Relaxed structures: PbAt2

A second layer was laid on a sheet of PbAt2, in different stackings. The atoms and the in-plane lattice relaxed, and the threefold axis kept the layers from sliding.

A sheet of PbAt2, relaxed in r2SCAN+rVV10 (VASP):
3
Lattice="4.6133 0 0 -2.3067 3.9953 0 0 0 16.9707" pbc="T T F"
At 2.307 1.332 6.508
Pb 0 0 8.485
At 0 2.664 10.461

A sheet of PbAt2, relaxed in rev-vdW-DF2 (VASP):
3
Lattice="4.6147 0 0 -2.3073 3.9964 0 0 0 16.9707" pbc="T T F"
At 2.307 1.332 6.493
Pb 0 0 8.485
At 0 2.664 10.476

A sheet of PbAt2, relaxed in SCAN+rVV10 (VASP):
3
Lattice="4.5973 0 0 -2.2987 3.9814 0 0 0 16.9707" pbc="T T F"
At 2.299 1.327 6.525
Pb 0 0 8.485
At 0 2.654 10.445

A sheet of PbAt2, two layers, parallel, At over Pb, relaxed in r2SCAN+rVV10 (VASP):
6
Lattice="4.612 0 0 -2.306 3.9941 0 0 0 23.9452" pbc="T T F"
At 2.306 1.331 6.321
Pb 0 0 8.296
At 0 2.663 10.276
At 0 0 13.669
Pb 0 2.663 15.649
At 2.306 1.331 17.624

A sheet of PbAt2, two layers, parallel, At over Pb, relaxed in rev-vdW-DF2 (VASP):
6
Lattice="4.6166 0 0 -2.3083 3.9981 0 0 0 23.9452" pbc="T T F"
At 2.308 1.333 6.318
Pb 0 0 8.31
At 0 2.665 10.298
At 0 0 13.647
Pb 0 2.665 15.635
At 2.308 1.333 17.627

A sheet of PbAt2, two layers, parallel, At over Pb, relaxed in SCAN+rVV10 (VASP):
6
Lattice="4.5827 0 0 -2.2913 3.9687 0 0 0 23.9452" pbc="T T F"
At 2.291 1.323 6.339
Pb 0 0 8.311
At 0 2.646 10.285
At 0 0 13.66
Pb 0 2.646 15.634
At 2.291 1.323 17.606

A sheet of PbAt2, two layers, parallel, At over a deeper At, relaxed in r2SCAN+rVV10 (VASP):
6
Lattice="4.6155 0 0 -2.3077 3.9971 0 0 0 23.9452" pbc="T T F"
At 2.308 1.332 6.354
Pb 0 0 8.328
At 0 2.665 10.305
At 2.308 1.332 13.641
Pb 0 0 15.617
At 0 2.665 17.591

A sheet of PbAt2, two layers, parallel, At over a deeper At, relaxed in rev-vdW-DF2 (VASP):
6
Lattice="4.6215 0 0 -2.3108 4.0024 0 0 0 23.9452" pbc="T T F"
At 2.311 1.334 6.368
Pb 0 0 8.354
At 0 2.668 10.34
At 2.311 1.334 13.605
Pb 0 0 15.591
At 0 2.668 17.578

A sheet of PbAt2, two layers, parallel, At over a deeper At, relaxed in SCAN+rVV10 (VASP):
6
Lattice="4.5858 0 0 -2.2929 3.9714 0 0 0 23.9452" pbc="T T F"
At 2.293 1.324 6.362
Pb 0 0 8.328
At 0 2.648 10.305
At 2.293 1.324 13.64
Pb 0 0 15.617
At 0 2.648 17.584

A sheet of PbAt2, two layers, turned 180°, At over At, relaxed in r2SCAN+rVV10 (VASP):
6
Lattice="4.6045 0 0 -2.3022 3.9876 0 0 0 24.6452" pbc="T T F"
At 2.302 1.329 6.283
Pb 0 0 8.263
At 0 2.658 10.247
At 0 2.658 14.398
Pb 0 0 16.382
At 2.302 1.329 18.362

A sheet of PbAt2, two layers, turned 180°, At over At, relaxed in rev-vdW-DF2 (VASP):
6
Lattice="4.6036 0 0 -2.3018 3.9868 0 0 0 24.6452" pbc="T T F"
At 2.302 1.329 6.274
Pb 0 0 8.268
At 0 2.658 10.267
At 0 2.658 14.378
Pb 0 0 16.378
At 2.302 1.329 18.371

A sheet of PbAt2, two layers, turned 180°, At over At, relaxed in SCAN+rVV10 (VASP):
6
Lattice="4.5794 0 0 -2.2897 3.9658 0 0 0 24.6452" pbc="T T F"
At 2.29 1.322 6.306
Pb 0 0 8.279
At 0 2.644 10.256
At 0 2.644 14.389
Pb 0 0 16.366
At 2.29 1.322 18.339

A sheet of PbAt2, two layers, turned 180°, At over a deeper At, relaxed in r2SCAN+rVV10 (VASP):
6
Lattice="4.6124 0 0 -2.3062 3.9944 0 0 0 23.9452" pbc="T T F"
At 2.306 1.331 6.338
Pb 0 0 8.314
At 0 2.663 10.294
At 2.306 1.331 13.652
Pb 0 2.663 15.631
At 0 0 17.607

A sheet of PbAt2, two layers, turned 180°, At over a deeper At, relaxed in rev-vdW-DF2 (VASP):
6
Lattice="4.6178 0 0 -2.3089 3.9991 0 0 0 23.9452" pbc="T T F"
At 2.309 1.333 6.35
Pb 0 0 8.338
At 0 2.666 10.326
At 2.309 1.333 13.619
Pb 0 2.666 15.606
At 0 0 17.596

A sheet of PbAt2, two layers, turned 180°, At over a deeper At, relaxed in SCAN+rVV10 (VASP):
6
Lattice="4.5821 0 0 -2.291 3.9682 0 0 0 23.9452" pbc="T T F"
At 2.291 1.323 6.351
Pb 0 0 8.321
At 0 2.645 10.299
At 2.291 1.323 13.646
Pb 0 2.645 15.625
At 0 0 17.593
